Relaxed structures from a DFT study of the reaction Hf-O-H* + InMe3 → Hf-O-InMe2* + CH4 (next cycle's ligand exchange; following O-H* + HfCl4 → O-HfCl3* + HCl and then O-HfCl3* + H2O → O-HfCl2(OH)* + HCl and then O-HfCl2(OH)* + H2O → O-HfCl(OH)2* + HCl and then O-HfCl(OH)2* + H2O → O-Hf(OH)3* + HCl; the grafted Hf is bonded to one O and one OH of the surface) on α-cristobalite SiO2(101) with 4.9 single silanols per nm²

They can include metastable forms and reference structures, such as a clean host or a free molecule. Learned potentials proposed many of the starting structures, and made any amorphous part.

A slab (C3H27HfInO67Si32), relaxed in r2SCAN+rVV10 with the first 40 atoms held:
131
Lattice="12.8567 0 0 -2.0524 12.6918 0 0 0 27.5" pbc="T T F"
H 7.08 2.814 6
H 3.353 5.987 6
H -0.375 9.16 6
H 8.755 12.333 6
H 1.73 0.184 6.474
H 10.859 3.357 6.474
H 7.132 6.53 6.474
H 3.405 9.703 6.474
O 5.86 1.102 7.332
O 2.133 4.275 7.332
O 11.262 7.448 7.332
O 7.535 10.621 7.332
Si 6.589 2.542 7.355
Si 2.862 5.715 7.355
Si -0.866 8.888 7.355
Si 8.264 12.061 7.355
Si 2.254 0.294 7.843
O 9.266 0.518 7.774
Si 11.383 3.467 7.843
O 5.539 3.691 7.774
Si 7.656 6.64 7.843
O 1.812 6.864 7.774
Si 3.929 9.813 7.843
O 10.942 10.037 7.774
O 0 2.816 7.898
O 9.129 5.989 7.898
O 5.402 9.162 7.898
O 1.675 12.335 7.898
Si 5.232 0.017 8.345
O 2.383 1.84 8.29
Si 1.505 3.19 8.345
O 11.512 5.013 8.29
Si 10.634 6.363 8.345
O 7.785 8.186 8.29
Si 6.907 9.536 8.345
O 4.058 11.358 8.29
O 7.806 2.577 8.414
O 4.078 5.75 8.414
O 0.351 8.923 8.414
O 9.48 12.096 8.414
Si 9.102 1.719 8.849
Si 1.646 8.063 8.848
Si 10.779 11.239 8.85
O 10.408 2.668 8.867
Si 5.38 4.896 8.856
O 6.684 5.848 8.862
O 2.953 9.016 8.867
O -0.773 12.192 8.864
O 5.252 0.648 9.833
O 1.556 3.8 9.838
O 10.649 6.998 9.829
O 6.972 10.16 9.83
O 8.862 1.139 10.34
O 1.413 7.467 10.329
O 10.573 10.669 10.344
O 5.203 4.365 10.37
O 0.076 2.146 11.239
O 5.556 8.429 11.201
O 1.766 11.645 11.22
Si 4.588 0.376 11.276
Si 0.901 3.539 11.287
O 9.29 5.281 11.27
Si 10.034 6.722 11.293
Si 6.332 9.844 11.27
O -0.115 4.748 11.614
O 5.281 11.034 11.605
O 3.605 1.579 11.68
O 8.996 7.899 11.676
Si 1.936 7.641 11.848
Si 9.405 1.301 11.855
Si 5.691 4.547 11.906
Si 11.08 10.865 11.868
O 10.87 0.654 11.989
O 3.418 7.025 12
O 7.167 3.927 12.114
O -0.311 10.218 12.051
O 2.063 9.204 12.238
Si 12.391 1.091 12.341
O 9.512 2.848 12.292
Si 1.229 10.586 12.331
O -1.649 12.423 12.273
O 5.777 0.336 12.391
O 2.044 3.522 12.429
Si 8.718 4.255 12.392
O 5.786 6.095 12.371
O 11.219 6.751 12.39
Si 4.929 7.465 12.351
O 7.462 9.867 12.421
Si 5.062 12.195 12.688
O 8.38 0.484 12.828
Si 3.394 2.72 12.826
O 4.658 3.732 12.835
Si -0.341 5.863 12.767
O 0.949 6.838 12.839
Si 8.815 9.05 12.809
O 10.045 10.093 12.833
O 5.08 8.302 13.733
O 12.51 1.824 13.785
O 1.503 11.239 13.781
O 8.9 4.913 13.868
O 4.734 11.42 14.138
H 9.808 5.002 14.188
O -0.689 5.125 14.175
H 5.153 10.546 14.226
O 3.182 2.086 14.29
H -0.36 4.224 14.281
O 8.719 8.424 14.295
H 8.316 7.557 14.391
H 4.38 8.469 14.389
H -0.834 8.702 14.397
H -0.099 1.249 14.529
H 3.936 1.678 14.751
H -0.86 12.513 14.979
H 0.788 8.666 15.088
H 10.322 11.916 15.157
C -0.278 8.657 15.334
Hf 2.706 11.385 15.285
O 5.222 0.586 15.584
O 3.574 9.619 15.648
H 6.015 1.101 15.738
C -1.611 12.157 15.689
H -0.494 7.704 15.82
H 3.227 9.056 16.345
H 0.245 0.229 16.446
In -0.808 10.334 16.608
O 1.423 11.254 16.799
H 1.377 11.858 17.544
C -1.041 10.113 18.761
H 10.822 9.734 19.004
H -0.308 9.409 19.158
H -0.92 11.07 19.273

A slab (C3H27HfInO67Si32), relaxed in r2SCAN+rVV10 with the first 40 atoms held:
131
Lattice="12.8567 0 0 -2.0524 12.6918 0 0 0 27.5" pbc="T T F"
H 7.08 2.814 6
H 3.353 5.987 6
H -0.375 9.16 6
H 8.755 12.333 6
H 1.73 0.184 6.474
H 10.859 3.357 6.474
H 7.132 6.53 6.474
H 3.405 9.703 6.474
O 5.86 1.102 7.332
O 2.133 4.275 7.332
O 11.262 7.448 7.332
O 7.535 10.621 7.332
Si 6.589 2.542 7.355
Si 2.862 5.715 7.355
Si -0.866 8.888 7.355
Si 8.264 12.061 7.355
Si 2.254 0.294 7.843
O 9.266 0.518 7.774
Si 11.383 3.467 7.843
O 5.539 3.691 7.774
Si 7.656 6.64 7.843
O 1.812 6.864 7.774
Si 3.929 9.813 7.843
O 10.942 10.037 7.774
O 0 2.816 7.898
O 9.129 5.989 7.898
O 5.402 9.162 7.898
O 1.675 12.335 7.898
Si 5.232 0.017 8.345
O 2.383 1.84 8.29
Si 1.505 3.19 8.345
O 11.512 5.013 8.29
Si 10.634 6.363 8.345
O 7.785 8.186 8.29
Si 6.907 9.536 8.345
O 4.058 11.358 8.29
O 7.806 2.577 8.414
O 4.078 5.75 8.414
O 0.351 8.923 8.414
O 9.48 12.096 8.414
Si 9.108 1.72 8.848
Si 1.649 8.063 8.849
O 10.408 2.677 8.864
Si 5.377 4.893 8.853
O 6.679 5.848 8.863
O 2.951 9.021 8.865
Si 10.779 11.237 8.851
O -0.774 12.192 8.863
O 5.249 0.657 9.83
O 1.539 3.834 9.822
O 10.635 7.009 9.825
O 6.93 10.163 9.832
O 8.941 1.132 10.347
O 5.185 4.315 10.348
O 1.446 7.462 10.332
O 10.574 10.663 10.344
O 0.113 2.152 11.23
O 1.776 11.669 11.243
Si 4.582 0.407 11.274
Si 0.883 3.577 11.269
O 9.216 5.37 11.292
Si 10.004 6.784 11.293
O 5.494 8.507 11.29
Si 6.301 9.904 11.289
O -0.148 4.767 11.617
O 5.284 11.125 11.634
O 3.583 1.607 11.657
O 9 7.993 11.658
Si 9.46 1.372 11.863
Si 5.695 4.516 11.874
Si 1.96 7.647 11.855
Si -1.756 10.861 11.863
O -0.292 10.207 12.034
O 10.916 0.738 12.125
O 7.161 3.872 12.075
O 3.432 7.025 12.056
O 9.564 2.934 12.222
O 2.09 9.216 12.224
O -1.6 12.426 12.234
O 5.826 6.078 12.258
Si 1.242 10.587 12.334
O 5.771 0.416 12.39
Si 12.471 1.105 12.366
O 2.042 3.59 12.397
Si 8.69 4.288 12.381
O 11.198 6.79 12.381
Si 4.959 7.433 12.394
O 7.454 9.954 12.415
Si 5.079 12.314 12.691
O 8.395 0.599 12.823
Si 3.369 2.756 12.793
O 4.656 3.736 12.837
Si -0.364 5.903 12.758
O 0.935 6.866 12.828
Si 8.798 9.123 12.811
O 10.059 10.128 12.848
O -0.164 1.773 13.835
O 1.506 11.221 13.794
O 8.802 4.877 13.884
O 5.213 8.027 13.873
H 0.736 1.726 14.188
O 3.043 2.112 14.239
H 9.679 5.11 14.213
O -0.712 5.201 14.182
O 4.769 11.625 14.185
H -0.368 4.315 14.337
O 8.627 8.495 14.288
H 4.58 8.572 14.388
H 5.308 10.857 14.428
H 7.8 8.036 14.467
H 0.183 8.585 14.593
H 3.74 1.627 14.725
H -0.974 9.782 15.207
Hf 2.74 11.377 15.273
H -1.273 8.06 15.436
C -0.493 8.824 15.414
O 3.772 9.674 15.502
O 5.003 0.626 15.568
H 5.71 1.231 15.795
H 3.499 9.049 16.188
H 2.734 7.205 16.699
O 1.639 11.009 16.877
In 0.56 8.901 17.311
H 1.276 11.635 17.508
C 2.387 7.716 17.602
H 3.204 8.31 18.024
H 2.178 6.939 18.341
H -1.042 10.512 18.888
C -0.377 9.677 19.116
H -0.975 8.907 19.606
H 0.378 10.012 19.83

A slab (C3H27HfInO67Si32), relaxed in r2SCAN+rVV10 with the first 40 atoms held:
131
Lattice="12.8567 0 0 -2.0524 12.6918 0 0 0 27.5" pbc="T T F"
H 7.08 2.814 6
H 3.353 5.987 6
H -0.375 9.16 6
H 8.755 12.333 6
H 1.73 0.184 6.474
H 10.859 3.357 6.474
H 7.132 6.53 6.474
H 3.405 9.703 6.474
O 5.86 1.102 7.332
O 2.133 4.275 7.332
O 11.262 7.448 7.332
O 7.535 10.621 7.332
Si 6.589 2.542 7.355
Si 2.862 5.715 7.355
Si -0.866 8.888 7.355
Si 8.264 12.061 7.355
Si 2.254 0.294 7.843
O 9.266 0.518 7.774
Si 11.383 3.467 7.843
O 5.539 3.691 7.774
Si 7.656 6.64 7.843
O 1.812 6.864 7.774
Si 3.929 9.813 7.843
O 10.942 10.037 7.774
O 0 2.816 7.898
O 9.129 5.989 7.898
O 5.402 9.162 7.898
O 1.675 12.335 7.898
Si 5.232 0.017 8.345
O 2.383 1.84 8.29
Si 1.505 3.19 8.345
O 11.512 5.013 8.29
Si 10.634 6.363 8.345
O 7.785 8.186 8.29
Si 6.907 9.536 8.345
O 4.058 11.358 8.29
O 7.806 2.577 8.414
O 4.078 5.75 8.414
O 0.351 8.923 8.414
O 9.48 12.096 8.414
Si 9.107 1.72 8.848
Si 5.38 4.895 8.849
Si 1.649 8.063 8.849
Si 10.779 11.236 8.848
O 10.408 2.674 8.864
O 6.679 5.851 8.863
O 2.951 9.021 8.864
O -0.775 12.194 8.863
O 5.252 0.656 9.83
O 1.519 3.811 9.844
O 10.621 7.036 9.806
O 6.946 10.164 9.83
O 8.923 1.131 10.342
O 5.21 4.316 10.346
O 1.455 7.458 10.334
O 10.586 10.64 10.334
Si 4.596 0.414 11.279
O 0.088 2.192 11.316
Si 0.883 3.601 11.316
O 9.24 5.374 11.282
Si 9.994 6.807 11.272
O 5.48 8.537 11.288
Si 6.307 9.922 11.284
O 1.751 11.701 11.263
O 8.968 7.999 11.642
O 5.301 11.156 11.603
O 3.615 1.632 11.665
O -0.103 4.823 11.678
Si 1.978 7.674 11.849
Si 9.457 1.369 11.853
Si 5.731 4.55 11.863
Si -1.747 10.852 11.85
O -0.285 10.196 12.049
O 10.903 0.702 12.084
O 7.188 3.9 12.094
O 3.441 7.03 12.062
O 9.584 2.931 12.202
O 5.858 6.113 12.226
O 2.13 9.249 12.179
O -1.592 12.424 12.188
O 11.207 6.857 12.328
Si 1.248 10.594 12.343
O 5.779 0.412 12.396
Si 12.445 1.078 12.383
O 2.058 3.583 12.438
Si 8.729 4.294 12.382
Si 4.968 7.452 12.389
O 7.45 9.964 12.421
Si 5.091 12.314 12.694
O 8.392 0.618 12.831
Si 3.416 2.788 12.783
O 4.673 3.796 12.827
Si -0.366 5.994 12.778
Si 8.795 9.127 12.802
O 10.061 10.128 12.836
O 0.944 6.947 12.855
O 1.503 11.181 13.821
O -0.263 1.631 13.901
O 8.881 4.887 13.878
O 5.227 8.025 13.873
H 9.773 5.049 14.214
O -0.798 5.407 14.219
O 4.807 11.58 14.167
H 0.615 1.596 14.294
O 3.228 2.115 14.265
O 8.658 8.496 14.28
H 7.904 7.922 14.446
H 4.602 8.567 14.405
H 5.36 10.815 14.382
H 3.944 1.484 14.572
H -0.109 5.063 14.809
H 1.933 5.12 14.97
H 5.812 3.555 15.321
Hf 2.764 11.346 15.292
O 5.067 0.629 15.387
O 3.811 9.631 15.51
H 5.773 1.241 15.608
H 0.871 3.798 15.568
C 1.656 4.513 15.834
H 3.567 9.059 16.243
C 5.403 3.886 16.279
H 5.491 4.973 16.298
In 3.329 3.258 16.45
H 1.295 5.16 16.635
O 1.749 11.094 16.898
H 2.203 0.833 16.993
H 6.018 3.48 17.085
H 1.244 11.67 17.477
C 2.74 1.53 17.643
H 3.617 1.035 18.062
H 2.07 1.811 18.457

A slab (C3H27HfInO67Si32), relaxed in r2SCAN+rVV10 with the first 40 atoms held:
131
Lattice="12.8567 0 0 -2.0524 12.6918 0 0 0 27.5" pbc="T T F"
H 7.08 2.814 6
H 3.353 5.987 6
H -0.375 9.16 6
H 8.755 12.333 6
H 1.73 0.184 6.474
H 10.859 3.357 6.474
H 7.132 6.53 6.474
H 3.405 9.703 6.474
O 5.86 1.102 7.332
O 2.133 4.275 7.332
O 11.262 7.448 7.332
O 7.535 10.621 7.332
Si 6.589 2.542 7.355
Si 2.862 5.715 7.355
Si -0.866 8.888 7.355
Si 8.264 12.061 7.355
Si 2.254 0.294 7.843
O 9.266 0.518 7.774
Si 11.383 3.467 7.843
O 5.539 3.691 7.774
Si 7.656 6.64 7.843
O 1.812 6.864 7.774
Si 3.929 9.813 7.843
O 10.942 10.037 7.774
O 0 2.816 7.898
O 9.129 5.989 7.898
O 5.402 9.162 7.898
O 1.675 12.335 7.898
Si 5.232 0.017 8.345
O 2.383 1.84 8.29
Si 1.505 3.19 8.345
O 11.512 5.013 8.29
Si 10.634 6.363 8.345
O 7.785 8.186 8.29
Si 6.907 9.536 8.345
O 4.058 11.358 8.29
O 7.806 2.577 8.414
O 4.078 5.75 8.414
O 0.351 8.923 8.414
O 9.48 12.096 8.414
Si 1.648 8.062 8.848
Si 9.108 1.72 8.851
O 10.407 2.677 8.864
Si 5.376 4.892 8.854
O 6.68 5.847 8.863
O 2.951 9.02 8.865
Si 10.782 11.238 8.85
O -0.774 12.196 8.863
O 5.239 0.663 9.825
O 1.534 3.849 9.814
O 10.633 7.006 9.826
O 6.926 10.168 9.831
O 1.439 7.457 10.329
O 10.607 10.659 10.346
O 8.946 1.135 10.352
O 5.183 4.318 10.351
O 0.086 2.195 11.233
Si 4.575 0.446 11.277
Si 0.867 3.615 11.257
O 9.192 5.388 11.3
Si 9.988 6.798 11.29
O 5.471 8.524 11.279
Si 6.283 9.919 11.284
O 1.752 11.717 11.279
O 3.582 1.658 11.638
O -0.156 4.818 11.589
O 8.991 8.02 11.637
O 5.271 11.144 11.628
Si 1.947 7.67 11.849
Si 9.446 1.382 11.874
Si 5.676 4.534 11.881
Si -1.748 10.889 11.87
O 7.139 3.892 12.101
O 3.412 7.035 12.065
O -0.29 10.246 12.12
O 10.908 0.768 12.155
O 9.539 2.948 12.223
O 5.812 6.099 12.248
O 2.093 9.243 12.181
O -1.61 12.46 12.212
O 5.776 0.464 12.375
Si 12.465 1.14 12.371
O 2.024 3.642 12.381
Si 8.671 4.304 12.39
O 11.172 6.81 12.391
Si 4.941 7.451 12.386
O 7.437 9.963 12.412
Si 1.262 10.616 12.369
Si -0.376 5.934 12.745
Si 5.057 12.328 12.693
O 8.385 0.601 12.833
Si 3.341 2.791 12.785
O 0.902 6.925 12.834
Si 8.79 9.146 12.793
O 10.046 10.16 12.841
O 4.629 3.771 12.85
O -0.136 1.797 13.839
O 1.582 11.192 13.838
O 8.806 4.895 13.892
O 5.195 8.055 13.86
H 0.784 1.787 14.147
O 2.969 2.133 14.209
H 9.692 5.112 14.206
O -0.706 5.214 14.166
O 4.731 11.614 14.172
H -0.363 4.324 14.304
O 8.652 8.508 14.271
H 7.865 7.979 14.438
H 4.534 8.577 14.374
H 5.226 10.802 14.361
H 3.648 1.592 14.685
O 4.85 0.685 15.442
O 3.7 9.591 15.444
Hf 2.744 11.385 15.389
H 5.514 1.31 15.735
H 3.608 9.012 16.206
H 0.404 10.57 16.468
O 1.261 10.941 16.687
H 4.69 11.78 16.714
H 2.207 8.025 17.675
C 4.119 11.807 17.654
H 6.037 0.165 17.918
H 3.838 8.253 18.344
H 4.864 11.398 18.35
C 2.777 8.468 18.494
In 2.416 10.604 18.591
H 2.467 7.973 19.414
H 3.144 0.074 19.53
C 1.434 11.861 20.033
H 0.578 11.36 20.482
H 2.123 12.145 20.828

A slab (H18HfO67Si32), relaxed in r2SCAN+rVV10 with the first 40 atoms held:
118
Lattice="12.8567 0 0 -2.0524 12.6918 0 0 0 27.5" pbc="T T F"
H 7.08 2.814 6
H 3.353 5.987 6
H -0.375 9.16 6
H 8.755 12.333 6
H 1.73 0.184 6.474
H 10.859 3.357 6.474
H 7.132 6.53 6.474
H 3.405 9.703 6.474
O 5.86 1.102 7.332
O 2.133 4.275 7.332
O 11.262 7.448 7.332
O 7.535 10.621 7.332
Si 6.589 2.542 7.355
Si 2.862 5.715 7.355
Si -0.866 8.888 7.355
Si 8.264 12.061 7.355
Si 2.254 0.294 7.843
O 9.266 0.518 7.774
Si 11.383 3.467 7.843
O 5.539 3.691 7.774
Si 7.656 6.64 7.843
O 1.812 6.864 7.774
Si 3.929 9.813 7.843
O 10.942 10.037 7.774
O 0 2.816 7.898
O 9.129 5.989 7.898
O 5.402 9.162 7.898
O 1.675 12.335 7.898
Si 5.232 0.017 8.345
O 2.383 1.84 8.29
Si 1.505 3.19 8.345
O 11.512 5.013 8.29
Si 10.634 6.363 8.345
O 7.785 8.186 8.29
Si 6.907 9.536 8.345
O 4.058 11.358 8.29
O 7.806 2.577 8.414
O 4.078 5.75 8.414
O 0.351 8.923 8.414
O 9.48 12.096 8.414
Si 9.108 1.721 8.849
Si 1.649 8.062 8.849
Si 10.78 11.238 8.85
O 10.408 2.677 8.864
Si 5.377 4.893 8.854
O 6.68 5.848 8.863
O 2.951 9.02 8.865
O -0.774 12.193 8.864
O 5.243 0.661 9.827
O 1.544 3.838 9.82
O 10.638 7.009 9.825
O 6.925 10.159 9.835
O 8.945 1.134 10.348
O 1.444 7.458 10.331
O 10.58 10.662 10.343
O 5.185 4.318 10.35
O 0.106 2.171 11.232
Si 4.582 0.425 11.277
Si 0.885 3.591 11.266
O 9.205 5.377 11.286
Si 9.998 6.788 11.288
O 5.478 8.52 11.305
Si 6.295 9.912 11.294
O 1.769 11.691 11.263
O -0.139 4.791 11.601
O 8.997 8.003 11.645
O 5.286 11.139 11.639
O 3.584 1.628 11.653
Si 9.459 1.38 11.865
Si 5.689 4.525 11.877
Si 1.953 7.66 11.853
Si -1.751 10.869 11.861
O -0.291 10.214 12.048
O 10.917 0.751 12.132
O 7.154 3.882 12.085
O 3.419 7.025 12.065
O 9.56 2.944 12.219
O 2.098 9.23 12.202
O -1.601 12.437 12.222
O 5.82 6.088 12.258
Si 1.247 10.597 12.347
O 5.779 0.443 12.38
Si 12.472 1.117 12.366
O 2.038 3.607 12.398
Si 8.685 4.297 12.38
O 11.184 6.79 12.386
Si 4.946 7.438 12.403
O 7.453 9.956 12.416
Si 5.075 12.327 12.698
O 8.395 0.611 12.828
Si 3.364 2.769 12.796
O 4.65 3.75 12.844
Si -0.366 5.914 12.75
O 0.913 6.905 12.835
Si 8.801 9.129 12.802
O 10.061 10.136 12.846
O -0.152 1.78 13.836
O 1.502 11.193 13.818
O 8.809 4.892 13.881
O 5.197 8.013 13.889
H 0.752 1.736 14.178
O 3.031 2.122 14.237
H 9.691 5.111 14.204
O -0.7 5.198 14.171
O 4.757 11.653 14.19
H -0.363 4.306 14.309
O 8.655 8.491 14.278
H 7.871 7.96 14.446
H 4.59 8.596 14.393
H 5.29 10.889 14.452
H 3.73 1.631 14.723
Hf 2.708 11.397 15.327
O 5.003 0.668 15.503
H 5.777 1.232 15.517
O 3.828 9.72 15.537
H 3.58 9.123 16.248
O 1.631 11.063 16.873
H 1.111 11.423 17.586

A slab (C2H23HfInO67Si32), relaxed in r2SCAN+rVV10 with the first 40 atoms held:
126
Lattice="12.8567 0 0 -2.0524 12.6918 0 0 0 27.5" pbc="T T F"
H 7.08 2.814 6
H 3.353 5.987 6
H -0.375 9.16 6
H 8.755 12.333 6
H 1.73 0.184 6.474
H 10.859 3.357 6.474
H 7.132 6.53 6.474
H 3.405 9.703 6.474
O 5.86 1.102 7.332
O 2.133 4.275 7.332
O 11.262 7.448 7.332
O 7.535 10.621 7.332
Si 6.589 2.542 7.355
Si 2.862 5.715 7.355
Si -0.866 8.888 7.355
Si 8.264 12.061 7.355
Si 2.254 0.294 7.843
O 9.266 0.518 7.774
Si 11.383 3.467 7.843
O 5.539 3.691 7.774
Si 7.656 6.64 7.843
O 1.812 6.864 7.774
Si 3.929 9.813 7.843
O 10.942 10.037 7.774
O 0 2.816 7.898
O 9.129 5.989 7.898
O 5.402 9.162 7.898
O 1.675 12.335 7.898
Si 5.232 0.017 8.345
O 2.383 1.84 8.29
Si 1.505 3.19 8.345
O 11.512 5.013 8.29
Si 10.634 6.363 8.345
O 7.785 8.186 8.29
Si 6.907 9.536 8.345
O 4.058 11.358 8.29
O 7.806 2.577 8.414
O 4.078 5.75 8.414
O 0.351 8.923 8.414
O 9.48 12.096 8.414
Si 9.107 1.721 8.847
Si 1.649 8.062 8.85
Si 10.778 11.24 8.847
O 10.408 2.676 8.865
Si 5.377 4.892 8.855
O 6.68 5.847 8.863
O 2.951 9.021 8.865
O -0.772 12.189 8.866
O 5.244 0.647 9.833
O 1.562 3.843 9.816
O 10.642 7.007 9.826
O 6.93 10.154 9.837
O 8.935 1.134 10.343
O 1.446 7.46 10.333
O 10.551 10.682 10.345
O 5.188 4.315 10.351
O 0.157 2.123 11.181
Si 4.611 0.403 11.294
Si 0.91 3.558 11.258
O 9.216 5.361 11.28
Si 10.017 6.767 11.293
O 5.505 8.506 11.317
Si 6.312 9.903 11.302
O 1.815 11.658 11.295
O -0.144 4.729 11.603
O 3.597 1.591 11.676
O 9.025 7.983 11.672
O 5.306 11.124 11.658
Si 9.47 1.37 11.853
Si 5.697 4.508 11.879
Si 1.963 7.63 11.857
Si -1.752 10.866 11.851
O -0.293 10.195 11.986
O 10.936 0.74 12.079
O 7.166 3.866 12.076
O 3.439 7.017 12.051
O 9.579 2.932 12.216
O 2.08 9.195 12.245
Si 12.484 1.112 12.334
O 5.831 6.069 12.269
Si 1.235 10.568 12.35
O -1.592 12.42 12.27
O 5.812 0.436 12.388
O 2.054 3.574 12.396
Si 8.695 4.28 12.374
O 11.212 6.753 12.381
Si 4.963 7.424 12.41
O 7.484 9.946 12.414
Si -0.351 5.858 12.75
Si 5.103 12.313 12.724
O 8.429 0.595 12.83
Si 3.379 2.739 12.814
O 4.663 3.725 12.845
O 0.94 6.833 12.823
Si 8.821 9.117 12.814
O 10.091 10.12 12.863
O -0.18 1.84 13.78
O 1.373 11.145 13.845
O 8.823 4.881 13.873
O 5.204 7.991 13.9
H 0.699 1.769 14.18
O -0.685 5.141 14.17
H 9.71 5.065 14.205
H -0.658 8.509 14.195
O 4.788 11.666 14.213
O 3.04 2.103 14.256
H -0.409 4.221 14.266
O 8.678 8.503 14.303
H 4.613 8.598 14.4
H 7.894 7.971 14.479
H 5.306 10.903 14.502
H 3.719 1.596 14.765
C -0.683 8.539 15.283
Hf 2.642 11.327 15.365
O 3.853 9.696 15.545
O 4.902 0.618 15.591
H 5.704 1.143 15.568
H 11.232 8.103 15.614
H 10.515 12.613 15.56
H 0.159 7.977 15.684
In -0.539 10.576 15.876
H 1.293 0.536 16.123
H 3.6 9.066 16.225
C -1.505 12.44 16.232
O 1.382 10.887 16.664
H -1.866 12.448 17.261

A slab (C2H23HfInO67Si32), relaxed in r2SCAN+rVV10 with the first 40 atoms held:
126
Lattice="12.8567 0 0 -2.0524 12.6918 0 0 0 27.5" pbc="T T F"
H 7.08 2.814 6
H 3.353 5.987 6
H -0.375 9.16 6
H 8.755 12.333 6
H 1.73 0.184 6.474
H 10.859 3.357 6.474
H 7.132 6.53 6.474
H 3.405 9.703 6.474
O 5.86 1.102 7.332
O 2.133 4.275 7.332
O 11.262 7.448 7.332
O 7.535 10.621 7.332
Si 6.589 2.542 7.355
Si 2.862 5.715 7.355
Si -0.866 8.888 7.355
Si 8.264 12.061 7.355
Si 2.254 0.294 7.843
O 9.266 0.518 7.774
Si 11.383 3.467 7.843
O 5.539 3.691 7.774
Si 7.656 6.64 7.843
O 1.812 6.864 7.774
Si 3.929 9.813 7.843
O 10.942 10.037 7.774
O 0 2.816 7.898
O 9.129 5.989 7.898
O 5.402 9.162 7.898
O 1.675 12.335 7.898
Si 5.232 0.017 8.345
O 2.383 1.84 8.29
Si 1.505 3.19 8.345
O 11.512 5.013 8.29
Si 10.634 6.363 8.345
O 7.785 8.186 8.29
Si 6.907 9.536 8.345
O 4.058 11.358 8.29
O 7.806 2.577 8.414
O 4.078 5.75 8.414
O 0.351 8.923 8.414
O 9.48 12.096 8.414
Si 9.105 1.721 8.846
Si 1.649 8.062 8.85
Si 10.779 11.241 8.849
O 10.409 2.673 8.864
Si 5.377 4.893 8.853
O 6.679 5.849 8.862
O 2.95 9.021 8.865
O -0.771 12.189 8.865
O 5.245 0.633 9.838
O 1.569 3.833 9.823
O 10.641 7.011 9.824
O 6.929 10.155 9.836
O 8.91 1.138 10.339
O 5.192 4.312 10.345
O 1.448 7.456 10.332
O 10.564 10.692 10.354
O 0.139 2.129 11.18
Si 4.6 0.41 11.297
Si 0.909 3.555 11.263
O 9.211 5.369 11.277
Si 10.011 6.774 11.29
O 5.473 8.533 11.32
Si 6.296 9.921 11.297
O 1.785 11.675 11.323
O 3.601 1.619 11.649
O -0.137 4.738 11.596
O 5.302 11.158 11.633
O 9.02 7.994 11.665
Si 9.448 1.374 11.846
Si 5.699 4.524 11.871
Si 1.959 7.632 11.857
Si 11.092 10.881 11.87
O 10.911 0.728 12.043
O -0.309 10.209 12.041
O 7.164 3.878 12.079
O 3.433 7.021 12.065
O 9.575 2.936 12.208
O 5.837 6.089 12.238
O 2.072 9.2 12.235
Si 12.448 1.122 12.326
O -1.612 12.437 12.292
O 5.787 0.438 12.406
O 2.038 3.554 12.419
Si 8.695 4.287 12.374
O 11.207 6.759 12.378
Si 4.96 7.435 12.41
O 7.462 9.95 12.416
Si 1.229 10.571 12.373
Si -0.356 5.862 12.744
Si 5.089 12.325 12.723
O 8.412 0.61 12.832
Si 3.391 2.747 12.806
O 4.65 3.762 12.833
O 0.932 6.841 12.824
Si 8.803 9.124 12.81
O 10.065 10.135 12.867
O -0.272 1.877 13.767
O 8.834 4.889 13.87
O 5.222 7.978 13.904
O 1.395 11.113 13.882
O 3.12 2.079 14.249
H -0.451 4.2 14.226
O -0.691 5.132 14.158
H 9.724 5.066 14.199
O 4.772 11.64 14.19
H 0.548 1.729 14.253
O 8.669 8.501 14.295
H 4.66 8.593 14.427
H 7.896 7.954 14.469
H 5.328 10.913 14.5
H 3.827 1.581 14.715
H 11.483 8.16 14.7
H 0.363 7.989 15.085
C -0.598 8.361 15.437
Hf 2.69 11.281 15.394
H 10.602 12.458 15.422
H 1.47 0.392 15.576
O 3.957 9.688 15.605
O 4.921 0.554 15.736
In -0.435 10.445 15.805
C -1.316 12.377 15.965
H 3.739 9.068 16.307
H -0.853 7.854 16.368
H 4.798 1.009 16.571
O 1.459 10.755 16.686
H -1.486 12.597 17.019
